Relaxed point defects in AgCu2SbSe4 (I-42m)

Each is one defect in a periodic cell, named by the atoms that it adds and removes. Nearby atoms may have rearranged, and its site needn't be the most stable one. Unless it was free, the lattice is the bulk crystal's, which may come from another functional.

One interstitial Zn atom (Ag6Cu12Sb6Se24Zn, charge +2), relaxed in r2SCAN:
49
Lattice="2.9261 -8.7782 -5.6442 2.9261 8.7782 -5.6442 8.7782 -2.9261 5.6442" pbc="T T T"
Cu 5.902 -2.839 -8.384
Cu 5.859 2.898 -8.446
Se 10.245 -1.442 -7.295
Se 7.318 -4.37 -7.212
Se 4.374 -1.455 -7.155
Se 7.294 1.398 -7.241
Se 4.422 4.353 -7.209
Sb 5.863 -5.817 -5.659
Sb 11.696 -0.056 -5.672
Ag 8.803 2.84 -5.653
Ag 8.828 -2.875 -5.623
Sb 5.837 0.03 -5.636
Ag 2.949 2.908 -5.591
Sb 5.819 5.819 -5.622
Se 7.258 -7.325 -4.111
Se 4.416 -4.45 -4.053
Se 13.157 -1.434 -4.059
Se 10.313 1.395 -4.057
Se 7.326 4.397 -4.097
Se 4.378 7.304 -4.103
Se 7.253 -1.403 -4.048
Se 4.419 1.424 -4.005
Se 10.143 -4.344 -3.894
Cu 5.823 -8.791 -2.874
Cu 11.812 -2.975 -2.868
Cu 5.82 -2.927 -2.874
Cu 5.791 3.011 -2.899
Cu 8.665 -5.922 -2.783
Cu 8.751 0.021 -2.845
Cu 2.974 -0.001 -2.706
Cu 8.721 5.787 -2.747
Se 7.239 -4.413 -1.663
Se 10.36 4.403 -1.736
Se 10.195 -7.386 -1.622
Se 4.37 -1.551 -1.553
Se 1.519 1.552 -1.622
Se 10.134 -1.538 -1.493
Se 7.42 1.604 -1.52
Ag 11.643 -5.937 -0.013
Sb 8.789 -3.218 0.007
Ag 5.851 0.004 -0.04
Zn 8.797 0.055 -0.016
Sb 8.746 3.33 -0.014
Se 7.449 -1.546 1.499
Se 10.135 1.672 1.486
Se 10.335 -4.392 1.688
Cu 8.881 -5.923 2.771
Cu 8.831 0.047 2.77
Ag 8.764 -2.851 5.569

One interstitial Zn atom (Ag6Cu12Sb6Se24Zn), loosely relaxed in r2SCAN:
49
Lattice="2.9261 -8.7782 -5.6442 2.9261 8.7782 -5.6442 8.7782 -2.9261 5.6442" pbc="T T T"
Cu 5.821 2.892 -8.476
Cu 5.904 -2.845 -8.346
Se 10.213 -1.443 -7.292
Se 7.333 -4.37 -7.193
Se 4.374 -1.419 -7.176
Se 7.277 1.422 -7.25
Se 4.383 4.34 -7.235
Sb 11.654 -0.023 -5.653
Sb 5.862 -5.818 -5.648
Ag 8.795 -2.843 -5.596
Sb 5.847 0.029 -5.617
Ag 8.745 2.827 -5.615
Ag 2.916 2.97 -5.558
Sb 5.78 5.833 -5.631
Se 7.263 -7.332 -4.107
Se 13.151 -1.453 -4.086
Se 7.295 4.42 -4.083
Se 4.347 7.327 -4.085
Se 4.41 -4.441 -4.036
Se 7.269 -1.39 -4.001
Se 4.397 1.442 -4.01
Se 10.266 1.436 -4.014
Se 10.07 -4.274 -3.831
Cu 5.817 -8.781 -2.865
Cu 11.777 -2.94 -2.868
Cu 5.785 3.002 -2.896
Cu 8.633 -5.902 -2.765
Cu 5.815 -2.901 -2.839
Cu 8.691 5.821 -2.771
Cu 2.965 0.008 -2.722
Cu 8.751 0.037 -2.739
Se 10.374 4.465 -1.832
Se 10.169 -7.342 -1.616
Se 7.144 -4.455 -1.639
Se 1.513 1.536 -1.608
Se 4.374 -1.519 -1.537
Se 10.186 -1.487 -1.477
Se 7.375 1.608 -1.502
Ag 11.72 -5.965 -0.056
Sb 8.783 -3.225 0.011
Ag 5.883 -0.014 -0.029
Zn 8.797 0.083 0.016
Sb 8.76 3.392 0.017
Se 7.446 -1.491 1.538
Se 10.154 1.639 1.566
Se 10.409 -4.436 1.657
Cu 8.882 -5.902 2.746
Cu 8.817 0.063 2.832
Ag 8.749 -2.891 5.538

One interstitial Zn atom (Ag6Cu12Sb6Se24Zn, charge +1, atomic moments summing to 0.8 μB), loosely relaxed in r2SCAN:
49
Lattice="2.9261 -8.7782 -5.6442 2.9261 8.7782 -5.6442 8.7782 -2.9261 5.6442" pbc="T T T"
Cu 5.855 2.886 -8.464
Cu 5.91 -2.844 -8.375
Se 10.24 -1.446 -7.295
Se 7.332 -4.375 -7.21
Se 4.382 -1.447 -7.167
Se 7.294 1.399 -7.242
Se 4.418 4.339 -7.228
Sb 5.873 -5.818 -5.664
Sb 11.684 -0.049 -5.669
Ag 8.825 -2.872 -5.62
Sb 5.843 0.018 -5.634
Ag 8.787 2.829 -5.634
Ag 2.941 2.925 -5.589
Sb 5.803 5.814 -5.625
Se 7.259 -7.327 -4.107
Se 4.417 -4.451 -4.057
Se 13.158 -1.447 -4.072
Se 7.318 4.405 -4.089
Se 4.377 7.307 -4.099
Se 7.259 -1.412 -4.047
Se 4.416 1.422 -4.015
Se 10.305 1.406 -4.038
Se 10.102 -4.3 -3.849
Cu 5.828 -8.794 -2.867
Cu 11.807 -2.967 -2.868
Cu 5.818 -2.923 -2.866
Cu 5.79 3.002 -2.905
Cu 8.654 -5.914 -2.769
Cu 8.75 0.015 -2.831
Cu 8.717 5.805 -2.765
Cu 2.979 0.001 -2.708
Se 10.386 4.435 -1.8
Se 10.186 -7.376 -1.628
Se 7.196 -4.431 -1.648
Se 1.519 1.54 -1.614
Se 4.373 -1.547 -1.543
Se 10.148 -1.524 -1.49
Se 7.404 1.582 -1.528
Ag 11.663 -5.948 -0.037
Sb 8.79 -3.228 0.006
Ag 5.86 0.003 -0.037
Zn 8.797 0.062 -0.008
Sb 8.753 3.362 -0.006
Se 7.449 -1.532 1.507
Se 10.154 1.644 1.52
Se 10.379 -4.406 1.664
Cu 8.899 -5.919 2.751
Cu 8.827 0.043 2.784
Ag 8.759 -2.877 5.555

One interstitial B atom (Ag6BCu12Sb6Se24, charge +3), loosely relaxed in r2SCAN:
49
Lattice="2.9261 -8.7782 -5.6442 2.9261 8.7782 -5.6442 8.7782 -2.9261 5.6442" pbc="T T T"
Cu 5.881 2.937 -8.372
Cu 6.342 -2.719 -8.074
Se 10.194 -1.392 -7.35
Se 7.287 1.381 -7.279
Se 4.375 4.429 -7.299
Se 4.472 -1.584 -7.184
Se 7.509 -4.462 -7.094
Sb 11.69 -0.079 -5.69
Sb 5.887 -0.03 -5.664
Sb 5.847 -5.777 -5.613
Ag 2.907 -2.96 -5.595
Ag 9.002 -2.825 -5.551
Ag 3.395 2.792 -5.632
Sb 5.78 5.819 -5.648
Se 10.276 1.424 -4.161
Se 4.329 7.317 -4.178
Se 7.286 -1.478 -4.081
Se 7.248 4.304 -4.137
Se 7.234 -7.206 -3.996
Se 4.411 -4.405 -4.017
Se 13.201 -1.376 -4.036
Se 4.399 1.201 -3.945
Se 10.226 -4.346 -3.841
Cu 5.427 3.133 -3.259
Cu 12.169 -3.233 -3.157
Cu 5.779 -8.784 -2.988
Cu 8.75 0.044 -3.046
Cu 5.847 -2.921 -2.847
Cu 8.711 -5.857 -2.711
Cu 2.832 -0.075 -2.642
Cu 8.411 5.574 -2.537
Se 10.289 4.419 -1.796
Se 7.275 -4.35 -1.628
Se 4.331 -1.588 -1.585
Se 1.519 1.55 -1.566
Se 10.186 -7.306 -1.528
Se 7.57 1.212 -1.251
Se 9.973 -1.155 -1.242
Ag 11.555 -11.599 -0.135
Ag 5.845 -5.916 -0.099
Sb 8.753 -3.091 0.036
Ag 5.461 0.027 0.001
B 8.794 0.065 0.002
Sb 8.729 3.26 -0.027
Se 10.006 1.301 1.192
Se 7.626 -1.117 1.308
Se 10.246 -4.381 1.653
Cu 8.774 -5.904 2.699
Cu 8.868 0.17 3.023

One interstitial B atom (Ag6BCu12Sb6Se24, charge +1), loosely relaxed in r2SCAN:
49
Lattice="2.9261 -8.7782 -5.6442 2.9261 8.7782 -5.6442 8.7782 -2.9261 5.6442" pbc="T T T"
Cu 5.735 -2.969 -8.647
Cu 8.461 -0.09 -8.406
Se 7.173 -4.396 -7.363
Se 4.453 -1.425 -7.356
Se 10.133 -1.559 -7.279
Se 4.398 4.462 -7.307
Se 7.283 1.528 -7.193
Sb 5.927 -6.003 -5.744
Sb 5.826 0.032 -5.697
Sb 11.752 0.055 -5.523
Ag 8.417 -3.292 -5.403
Ag 3.29 -2.589 -5.396
Se 7.199 4.291 -4.229
Se 4.319 7.26 -4.177
Se 4.493 -4.479 -4.143
Se 10.308 -4.475 -4.083
Se 7.293 -1.367 -4.09
Se 4.361 1.413 -4.107
Se 13.233 -1.403 -4.049
Se 10.293 1.485 -4.014
Se 7.565 -7.642 -3.6
B 8.278 -9.367 -2.997
Cu 11.773 -2.957 -2.984
Cu 5.911 -2.976 -2.924
Cu 2.836 -0.001 -2.893
Cu 5.768 2.902 -2.851
Cu 8.623 5.606 -2.931
Cu 2.974 -5.793 -2.828
Cu 8.833 -0.015 -2.822
Cu 9.076 -5.988 -2.678
Se 7.479 -4.42 -1.768
Se 10.307 -1.557 -1.723
Se 4.384 -1.497 -1.688
Se 7.273 1.44 -1.67
Se 1.405 1.562 -1.72
Se 10.183 4.343 -1.63
Se 10.427 -7.135 -1.094
Sb 8.69 -2.807 -0.152
Ag 6.054 -5.771 -0.065
Sb 2.916 -2.899 -0.098
Ag 11.717 -0.019 -0.11
Sb 8.727 2.874 -0.107
Ag 5.858 -0.089 -0.049
Se 10.137 -4.294 1.459
Se 10.139 1.423 1.467
Se 7.094 -1.252 2.072
Cu 8.8 -5.748 2.786
Cu 8.734 0.32 3.017
Ag 8.765 -2.859 5.529

One interstitial B atom (Ag6BCu12Sb6Se24, charge -1), loosely relaxed in r2SCAN:
49
Lattice="2.9261 -8.7782 -5.6442 2.9261 8.7782 -5.6442 8.7782 -2.9261 5.6442" pbc="T T T"
Cu 5.816 2.842 -8.521
Cu 6.175 -2.809 -8.137
Se 4.446 4.421 -7.325
Se 4.433 -1.41 -7.242
Se 10.412 -1.255 -7.16
Se 7.292 1.475 -7.197
Se 7.496 -4.481 -7.066
Ag 8.541 -2.412 -5.822
Sb 5.842 -5.872 -5.666
Sb 5.782 0.067 -5.644
Sb 5.77 5.848 -5.596
Ag 14.455 -2.927 -5.538
Ag 8.732 2.946 -5.542
Se 10.022 -4.021 -4.281
Se 4.367 -4.462 -4.091
Se 4.239 1.386 -4.11
Se 7.276 -7.242 -4.034
Se 7.069 -1.397 -3.968
Se 12.978 -1.38 -4.043
Se 10.095 1.345 -3.95
Se 7.247 4.489 -3.98
Se 4.455 7.385 -4.004
Se 2.089 4.22 -3.849
Cu 8.784 -5.678 -3.053
Cu 5.757 2.893 -3.008
Cu 11.659 -3.001 -2.868
Cu 2.849 -0.179 -2.848
Cu 5.904 -8.71 -2.73
Cu 5.787 -3.065 -2.749
Cu 8.618 -0.06 -2.697
Cu 11.543 2.817 -2.742
Cu 8.783 5.825 -2.648
Se 10.736 -6.962 -2.289
Se 7.33 -4.462 -1.568
Se 10.119 -1.579 -1.641
Se 7.115 1.471 -1.623
Se 4.343 -1.558 -1.529
Se 1.49 1.283 -1.494
Se 10.099 4.236 -1.415
Ag 11.712 -0.084 -0.3
Sb 8.886 -8.426 0.034
Ag 11.712 -5.841 -0.024
Sb 8.728 -2.984 0.018
Sb 8.352 2.988 0.032
Ag 5.824 -0.073 0.081
Se 10.087 -4.518 1.589
Se 7.352 -1.562 1.651
B 9.047 1.82 1.832
Cu 9.083 -0.205 2.65

One interstitial B atom (Ag6BCu12Sb6Se24, charge -3), loosely relaxed in r2SCAN:
49
Lattice="2.9261 -8.7782 -5.6442 2.9261 8.7782 -5.6442 8.7782 -2.9261 5.6442" pbc="T T T"
Cu 8.42 -0.327 -8.76
Cu 5.781 -3.045 -8.654
Se 9.754 -1.972 -7.539
Se 7.399 1.378 -7.464
Se 4.536 -1.379 -7.391
Se 4.475 4.41 -7.436
Se 7.238 -4.386 -7.318
Sb 5.843 0.167 -5.773
Sb 6.124 -5.934 -5.548
Ag 8.585 -3.1 -5.44
Ag 3.288 -2.375 -5.337
Se 4.072 7.185 -4.498
Se 7.148 4.046 -4.424
Se 4.564 -4.356 -4.163
Se 13.137 -1.37 -4.17
Se 10.293 1.47 -4.181
Se 7.239 -1.29 -4.139
Se 4.311 1.444 -4.088
Se 10.263 -4.506 -4.036
Se 7.564 -7.754 -3.273
Cu 3.055 -5.862 -2.97
Cu 11.749 -2.98 -2.952
Cu 8.453 5.347 -2.984
Cu 5.923 -2.839 -2.851
Cu 8.801 0.035 -2.895
Cu 2.936 0.003 -2.752
Cu 5.78 2.835 -2.804
Cu 8.958 -5.887 -2.558
B 8.215 -9.367 -2.19
Se 10.305 -1.495 -1.755
Se 10.117 4.23 -1.738
Se 7.534 -4.178 -1.648
Se 7.259 1.375 -1.566
Se 1.591 1.645 -1.565
Se 4.451 -1.444 -1.543
Se 10.615 -6.937 -1.192
Ag 6.082 -5.88 -0.348
Ag 11.752 0.017 -0.174
Sb 8.965 -8.568 -0.14
Sb 2.899 -2.967 -0.135
Sb 8.686 -2.519 0.009
Sb 8.745 2.852 -0.038
Ag 5.979 -0.128 0.23
Se 10.132 1.329 1.521
Se 10.11 -4.142 1.552
Se 6.924 -1.321 2.479
Cu 8.817 -5.839 2.694
Cu 8.748 0.184 3.077
Ag 8.532 -2.724 5.254

One interstitial B atom (Ag6BCu12Sb6Se24, atomic moments summing to 0.8 μB), loosely relaxed in r2SCAN:
49
Lattice="2.9261 -8.7782 -5.6442 2.9261 8.7782 -5.6442 8.7782 -2.9261 5.6442" pbc="T T T"
Cu 5.846 -2.83 -8.642
Cu 5.924 2.953 -8.366
Cu 8.662 0.018 -8.248
Se 7.141 -4.398 -7.385
Se 4.485 -1.427 -7.312
Se 4.475 4.433 -7.151
Se 7.373 1.553 -7.052
Se 10.513 -1.23 -6.998
Sb 5.884 -6.088 -5.837
Sb 5.847 0.04 -5.655
Ag 3.072 -8.625 -5.636
Ag 3.166 -2.793 -5.589
Ag 8.347 -3.334 -5.396
Sb 11.804 0.158 -5.202
Se 4.407 -4.567 -4.258
Se 10.366 -4.304 -4.112
Se 7.26 -1.406 -4.06
Se 4.366 1.395 -4.079
Se 7.294 4.441 -4.042
Se 4.505 7.389 -4.04
Se 13.27 -1.462 -3.906
Se 10.181 1.478 -3.783
Se 7.55 -7.588 -3.747
Cu 8.824 -5.708 -3.08
Cu 5.833 -3.053 -3.032
Cu 2.811 -0.122 -3.012
Cu 5.765 2.965 -2.895
Cu 11.762 -2.912 -2.769
Cu 8.878 5.678 -2.834
Cu 8.676 -0.055 -2.688
Cu 11.775 2.931 -2.725
B 8.751 -8.769 -2.584
Se 1.394 1.463 -1.859
Se 7.35 -4.429 -1.756
Se 4.349 -1.57 -1.789
Se 7.245 1.55 -1.661
Se 10.085 -7.477 -1.6
Se 10.189 -1.574 -1.618
Se 10.332 4.418 -1.504
Ag 5.699 -0.012 -0.238
Ag 11.677 -0.06 -0.079
Sb 8.756 2.966 -0.097
Sb 8.6 -2.919 -0.05
Sb 3.001 -2.847 -0.01
Ag 6.088 -5.727 0.103
Se 10.136 -4.512 1.38
Se 10.238 1.566 1.47
Se 6.954 -1.164 1.829
Cu 8.85 0.069 2.582

One interstitial B atom (Ag6BCu12Sb6Se24, charge +2, atomic moments summing to 0.7 μB), loosely relaxed in r2SCAN:
49
Lattice="2.9261 -8.7782 -5.6442 2.9261 8.7782 -5.6442 8.7782 -2.9261 5.6442" pbc="T T T"
Cu 5.794 2.924 -8.474
Cu 6.002 -2.848 -8.341
Se 10.208 -1.334 -7.297
Se 4.511 -1.403 -7.164
Se 7.266 1.492 -7.227
Se 4.354 4.389 -7.248
Se 7.391 -4.288 -7.039
Sb 5.766 -5.752 -5.697
Ag 3.013 -2.955 -5.72
Sb 5.761 5.838 -5.658
Sb 5.909 0.065 -5.587
Ag 8.97 -2.744 -5.504
Ag 3.104 2.856 -5.536
Se 7.164 -7.207 -4.09
Se 13.178 -1.44 -4.121
Se 10.253 1.387 -4.063
Se 7.234 4.35 -4.119
Se 4.378 7.363 -4.123
Se 4.369 -4.414 -4.042
Se 7.266 -1.432 -3.988
Se 10.29 -4.36 -3.945
Se 4.419 1.322 -3.899
Cu 5.373 3.287 -3.159
Cu 5.752 -8.713 -2.88
Cu 8.783 -5.915 -2.915
Cu 8.986 -0.283 -2.859
Cu 5.845 -2.967 -2.811
Cu 11.861 -2.951 -2.829
Cu 2.76 -0.034 -2.756
Cu 8.413 5.606 -2.511
Se 10.302 4.422 -1.753
Se 7.339 -4.446 -1.714
Se 1.432 1.662 -1.749
Se 10.202 -7.301 -1.593
Se 4.278 -1.572 -1.643
Se 10.42 -1.576 -1.504
Se 7.776 1.009 -1.062
Sb 8.877 -3.122 -0.152
Sb 8.789 -8.772 -0.029
Ag 5.921 -5.873 -0.037
Ag 5.475 -0.046 0.009
Sb 8.934 3.199 0.072
B 7.789 0.256 0.709
Se 10.273 -4.447 1.538
Se 7.397 -1.432 1.521
Se 10.46 1.686 1.545
Cu 8.823 0.293 2.484
Cu 8.818 -5.897 2.724
Ag 8.833 -2.825 5.499

One interstitial Ni atom (Ag6Cu12NiSb6Se24, charge +2), relaxed in r2SCAN:
49
Lattice="2.9261 -8.7782 -5.6442 2.9261 8.7782 -5.6442 8.7782 -2.9261 5.6442" pbc="T T T"
Cu 5.736 -2.972 -8.524
Cu 8.653 -0.058 -8.342
Se 7.217 -4.435 -7.295
Se 4.397 -1.464 -7.263
Se 7.292 1.482 -7.162
Se 4.447 4.456 -7.189
Se 10.223 -1.485 -7.062
Sb 5.851 -5.926 -5.689
Sb 5.83 -0.013 -5.663
Ag 2.978 -8.74 -5.611
Ag 8.606 -3.106 -5.555
Ag 3 -2.868 -5.567
Se 4.452 -4.457 -4.07
Se 7.289 -1.417 -4.073
Se 4.387 1.407 -4.098
Se 7.239 4.355 -4.07
Se 10.266 -4.442 -4.041
Se 13.179 -1.413 -4.02
Se 10.307 1.463 -3.995
Se 4.366 7.242 -4.019
Se 7.321 -7.435 -3.901
Cu 11.745 -2.958 -2.873
Cu 5.865 -2.935 -2.859
Cu 2.895 -0.033 -2.867
Cu 8.804 -5.9 -2.792
Cu 2.933 -5.812 -2.788
Cu 8.81 -0.042 -2.835
Cu 5.772 2.898 -2.842
Cu 8.68 5.693 -2.703
Se 10.282 -1.516 -1.652
Se 1.449 1.466 -1.657
Se 7.338 1.485 -1.7
Se 7.355 -4.376 -1.64
Se 4.403 -1.472 -1.645
Se 10.277 -7.286 -1.487
Se 10.24 4.334 -1.512
Sb 8.737 -2.851 -0.069
Ag 5.93 0.062 -0.108
Ag 5.95 -5.815 0.035
Sb 2.97 -2.865 0.017
Ag 11.711 0.005 -0.046
Sb 8.725 2.892 -0.015
Sb 8.844 -8.705 0.094
Se 10.156 -4.332 1.539
Se 10.146 1.431 1.54
Se 7.172 -1.481 1.766
Ni 4.996 -0.847 2.132
Cu 8.712 0.012 2.85
Cu 8.836 -5.818 2.865

One interstitial Ni atom (Ag6Cu12NiSb6Se24), loosely relaxed in r2SCAN:
49
Lattice="2.9261 -8.7782 -5.6442 2.9261 8.7782 -5.6442 8.7782 -2.9261 5.6442" pbc="T T T"
Cu 5.897 -2.843 -8.521
Se 7.217 -4.465 -7.306
Se 4.46 -1.426 -7.25
Se 7.363 1.412 -7.273
Se 4.457 4.433 -7.285
Se 10.067 -1.664 -7.006
Sb 5.89 -6 -5.685
Ag 2.955 -2.88 -5.672
Sb 5.865 0.054 -5.673
Sb 11.639 -0.008 -5.551
Ag 8.401 -3.226 -5.396
Se 4.424 -4.46 -4.204
Se 10.372 -4.31 -4.077
Se 4.417 1.44 -4.078
Se 7.308 4.451 -4.108
Se 4.474 7.353 -4.108
Se 7.237 -1.369 -4.027
Se 13.179 -1.406 -4.046
Se 10.225 1.443 -3.973
Se 7.48 -7.338 -3.854
Cu 5.832 -2.977 -2.915
Cu 2.901 -0.054 -2.924
Cu 5.87 2.949 -2.885
Cu 5.991 -8.869 -2.781
Cu 2.999 -5.854 -2.832
Cu 8.899 -5.696 -2.825
Cu 11.797 -2.881 -2.773
Cu 11.692 2.944 -2.803
Cu 8.683 5.957 -2.803
Cu 8.717 0.021 -2.746
Ni 8.594 -8.947 -2.414
Se 10.242 -7.341 -1.721
Se 1.485 1.462 -1.699
Se 7.327 -4.358 -1.642
Se 4.381 -1.505 -1.643
Se 10.187 -1.521 -1.604
Se 7.283 1.521 -1.575
Se 10.187 4.4 -1.629
Ag 11.747 -0.036 -0.105
Ag 5.904 -5.866 -0.027
Sb 2.94 -2.9 -0.044
Sb 8.665 -2.871 0.001
Ag 5.811 -0.043 -0.01
Sb 8.777 2.964 -0.038
Se 10.154 -4.389 1.481
Se 10.322 1.578 1.476
Se 7.308 -1.326 1.766
Cu 8.959 0.136 2.788
Ag 8.773 -2.895 5.585

One interstitial Ni atom (Ag6Cu12NiSb6Se24, charge -2), loosely relaxed in r2SCAN:
49
Lattice="2.9261 -8.7782 -5.6442 2.9261 8.7782 -5.6442 8.7782 -2.9261 5.6442" pbc="T T T"
Cu 5.837 -2.922 -8.646
Cu 8.855 -0.073 -8.426
Se 7.235 -4.401 -7.353
Se 4.459 -1.458 -7.327
Se 7.359 1.405 -7.287
Se 4.43 4.387 -7.323
Se 10.134 -1.635 -7.197
Sb 5.921 -5.895 -5.664
Sb 5.84 0.022 -5.688
Ag 8.546 -3.123 -5.532
Ag 3.136 -2.711 -5.494
Sb 11.661 0.04 -5.498
Se 4.455 -4.416 -4.093
Se 10.279 -4.375 -4.057
Se 7.265 -1.422 -4.052
Se 13.225 -1.446 -4.061
Se 4.349 1.437 -4.095
Se 7.278 4.379 -4.146
Se 4.448 7.326 -4.145
Se 7.44 -7.375 -3.888
Se 10.174 1.484 -3.941
Cu 11.782 -2.941 -2.89
Cu 5.815 2.914 -2.905
Cu 2.996 -5.875 -2.833
Cu 8.863 -5.826 -2.772
Cu 5.888 -2.943 -2.81
Cu 2.885 -0.007 -2.842
Cu 8.718 -0.035 -2.781
Cu 8.698 5.772 -2.795
Ni 8.741 -8.734 -2.304
Se 10.246 -1.544 -1.678
Se 1.476 1.542 -1.652
Se 7.395 -4.353 -1.582
Se 4.373 -1.494 -1.605
Se 7.269 1.484 -1.636
Se 10.232 4.367 -1.642
Se 10.382 -7.172 -1.505
Ag 5.907 -5.883 -0.073
Sb 2.913 -2.941 -0.059
Ag 11.706 -0.019 -0.127
Sb 8.742 2.94 -0.051
Sb 8.715 -2.79 0.027
Ag 5.831 0.02 -0.026
Se 10.174 -4.35 1.54
Se 10.204 1.452 1.488
Se 7.146 -1.331 1.788
Cu 8.791 -5.85 2.812
Cu 8.76 0.076 2.852
Ag 8.787 -2.911 5.54

One interstitial Ni atom (Ag6Cu12NiSb6Se24, charge -1, atomic moments summing to 0.8 μB), loosely relaxed in r2SCAN:
49
Lattice="2.9261 -8.7782 -5.6442 2.9261 8.7782 -5.6442 8.7782 -2.9261 5.6442" pbc="T T T"
Cu 5.887 -2.839 -8.561
Cu 8.914 -0.083 -8.39
Se 7.213 -4.434 -7.317
Se 4.447 -1.444 -7.26
Se 7.36 1.409 -7.262
Se 4.448 4.424 -7.306
Se 10.06 -1.674 -7.017
Sb 5.902 -5.986 -5.688
Ag 2.966 -2.886 -5.654
Sb 5.852 0.038 -5.676
Sb 11.653 0.013 -5.519
Ag 8.416 -3.221 -5.399
Se 4.431 -4.454 -4.184
Se 10.352 -4.317 -4.056
Se 4.407 1.445 -4.077
Se 7.311 4.455 -4.107
Se 4.486 7.37 -4.108
Se 7.238 -1.378 -4.023
Se 13.215 -1.43 -4.031
Se 7.488 -7.37 -3.85
Se 10.187 1.474 -3.938
Cu 5.851 -2.984 -2.898
Cu 2.899 -0.044 -2.906
Cu 5.86 2.961 -2.882
Cu 3.007 -5.856 -2.827
Cu 8.883 -5.72 -2.824
Cu 11.796 -2.888 -2.793
Cu 8.688 5.947 -2.782
Cu 8.709 0.003 -2.746
Ni 8.622 -8.934 -2.374
Se 10.292 -7.319 -1.723
Se 1.475 1.475 -1.701
Se 7.342 -4.373 -1.63
Se 4.374 -1.518 -1.648
Se 10.202 -1.523 -1.618
Se 7.275 1.518 -1.593
Se 10.204 4.413 -1.633
Ag 11.755 -0.034 -0.118
Ag 5.894 -5.865 -0.029
Sb 2.924 -2.912 -0.044
Sb 8.675 -2.859 0.007
Ag 5.793 -0.024 -0.049
Sb 8.766 2.977 -0.048
Se 10.168 -4.389 1.487
Se 10.315 1.564 1.455
Se 7.257 -1.309 1.749
Cu 8.948 0.107 2.747
Cu 8.768 -5.826 2.833
Ag 8.78 -2.9 5.58

One interstitial Ni atom (Ag6Cu12NiSb6Se24, charge +1, atomic moments summing to 0.9 μB), relaxed in r2SCAN:
49
Lattice="2.9261 -8.7782 -5.6442 2.9261 8.7782 -5.6442 8.7782 -2.9261 5.6442" pbc="T T T"
Cu 5.74 -2.975 -8.513
Cu 8.638 -0.061 -8.344
Se 7.211 -4.447 -7.291
Se 4.411 -1.452 -7.262
Se 7.283 1.481 -7.16
Se 4.455 4.466 -7.185
Se 10.227 -1.48 -7.06
Sb 5.847 -5.935 -5.682
Sb 5.831 -0.01 -5.653
Ag 2.972 -8.74 -5.629
Ag 8.6 -3.108 -5.565
Ag 2.994 -2.879 -5.591
Se 4.457 -4.449 -4.078
Se 7.296 -1.415 -4.068
Se 4.384 1.406 -4.095
Se 7.236 4.354 -4.07
Se 10.275 -4.434 -4.044
Se 13.182 -1.402 -4.024
Se 10.304 1.467 -3.989
Se 4.357 7.243 -4.023
Se 7.313 -7.421 -3.892
Cu 11.757 -2.953 -2.873
Cu 5.877 -2.936 -2.853
Cu 2.892 -0.036 -2.86
Cu 8.811 -5.888 -2.795
Cu 2.936 -5.804 -2.792
Cu 8.812 -0.044 -2.823
Cu 5.772 2.894 -2.837
Cu 8.674 5.68 -2.705
Se 10.282 -1.523 -1.654
Se 1.453 1.475 -1.655
Se 7.345 1.49 -1.696
Se 7.366 -4.368 -1.627
Se 4.399 -1.478 -1.649
Se 10.264 -7.295 -1.498
Se 10.233 4.327 -1.509
Sb 8.739 -2.849 -0.053
Ag 11.71 0.002 -0.058
Ag 5.924 0.056 -0.113
Ag 5.95 -5.822 0.023
Sb 2.97 -2.861 0.021
Sb 8.726 2.89 -0.008
Sb 8.834 -8.702 0.095
Se 10.165 -4.336 1.531
Se 10.151 1.431 1.542
Se 7.181 -1.492 1.768
Ni 4.986 -0.857 2.117
Cu 8.836 -5.816 2.867
Cu 8.713 0.015 2.85

One interstitial Ni atom (Ag6Cu12NiSb6Se24, charge +3, atomic moments summing to 0.9 μB), relaxed in r2SCAN:
49
Lattice="2.9261 -8.7782 -5.6442 2.9261 8.7782 -5.6442 8.7782 -2.9261 5.6442" pbc="T T T"
Cu 8.756 0.017 -8.461
Cu 5.903 -2.894 -8.409
Se 10.26 -1.416 -7.277
Se 7.363 -4.391 -7.189
Se 4.407 -1.442 -7.206
Se 7.286 1.449 -7.227
Se 4.396 4.39 -7.226
Sb 5.844 -5.805 -5.672
Ag 2.957 -8.727 -5.638
Ag 2.929 -2.879 -5.59
Ag 8.844 -2.844 -5.611
Sb 5.844 0.028 -5.645
Ag 8.772 2.928 -5.637
Sb 5.826 5.842 -5.635
Ag 2.963 2.964 -5.543
Se 7.23 -7.273 -4.07
Se 4.419 -4.41 -4.055
Se 7.279 -1.409 -4.063
Se 13.141 -1.409 -4.061
Se 10.293 1.467 -4.074
Se 7.304 4.418 -4.057
Se 4.422 7.301 -4.056
Se 10.249 -4.4 -4.028
Se 4.453 1.442 -4.012
Cu 8.781 -5.906 -2.852
Cu 11.77 -2.954 -2.868
Cu 8.832 0.019 -2.864
Cu 2.921 -5.828 -2.828
Cu 5.865 -2.924 -2.838
Cu 2.948 0.012 -2.795
Cu 5.89 2.922 -2.79
Se 7.278 -4.464 -1.7
Se 4.364 -1.519 -1.584
Se 1.496 1.515 -1.608
Se 10.274 4.415 -1.62
Se 10.244 -7.304 -1.549
Se 10.289 -1.434 -1.544
Se 7.412 1.428 -1.507
Ni 8.262 -0.7 -0.488
Sb 8.727 -3.085 -0.086
Sb 8.779 -8.773 -0.021
Sb 8.843 3.036 0.028
Ag 5.736 0.008 0.053
Se 10.221 -4.319 1.631
Se 7.401 -1.401 1.61
Se 10.248 1.58 1.62
Cu 8.824 -5.848 2.823
Cu 5.831 -2.912 2.812
Cu 8.827 0.078 2.842
